Relaxed crystal structures

Sr3Ir4Si4 (I-43m), relaxed in r2SCAN:
{"group": "I-43m", "cell": {"a": 7.562}, "sites": [["Sr", "6b", 0, 0.5, 0.5], ["Ir", "8c", 0.1376, 0.1376, 0.1376], ["Si", "8c", 0.3166, 0.3166, 0.3166]]}

SrIrSiN (P4/nmm), relaxed in r2SCAN:
{"group": "P4/nmm", "origin": 2, "cell": {"a": 3.999, "c": 8.479}, "sites": [["Ir", "2a", 0.75, 0.25, 0], ["Si", "2c", 0.25, 0.25, 0.1506], ["N", "2c", 0.25, 0.25, 0.3491], ["Sr", "2c", 0.25, 0.25, 0.6489]]}

Sr2CuSi (P21/m), relaxed in r2SCAN:
{"group": "P2_1/m", "cell": {"a": 9.04, "b": 4.35, "c": 6.347, "beta": 110.92}, "sites": [["Sr", "2e", 0.9459, 0.25, 0.7353], ["Sr", "2e", 0.4161, 0.25, 0.7117], ["Cu", "2e", 0.7565, 0.25, 0.0408], ["Si", "2e", 0.2858, 0.25, 0.1266]]}

Sr2NiRh (P21/m), relaxed in r2SCAN:
{"group": "P2_1/m", "cell": {"a": 9.269, "b": 4.352, "c": 5.755, "beta": 113.78}, "sites": [["Sr", "2e", 0.9241, 0.25, 0.7099], ["Sr", "2e", 0.4311, 0.25, 0.7112], ["Ni", "2e", 0.772, 0.25, 0.0842], ["Rh", "2e", 0.2669, 0.25, 0.071]]}

Sr4Zn3Si (Pmm2), relaxed in r2SCAN:
{"group": "Pmm2", "cell": {"a": 4.406, "b": 4.677, "c": 11.894}, "sites": [["Sr", "1a", 0, 0, 0], ["Sr", "1b", 0, 0.5, 0.4958], ["Sr", "1c", 0.5, 0, 0.2712], ["Sr", "1d", 0.5, 0.5, 0.7915], ["Zn", "1a", 0, 0, 0.6975], ["Zn", "1b", 0, 0.5, 0.1884], ["Zn", "1c", 0.5, 0, 0.5913], ["Si", "1d", 0.5, 0.5, 0.0732]]}

SrRhSiN (P4/nmm), relaxed in r2SCAN:
{"group": "P4/nmm", "origin": 2, "cell": {"a": 3.996, "c": 8.438}, "sites": [["Rh", "2a", 0.75, 0.25, 0], ["Si", "2c", 0.25, 0.25, 0.1478], ["N", "2c", 0.25, 0.25, 0.3476], ["Sr", "2c", 0.25, 0.25, 0.6497]]}
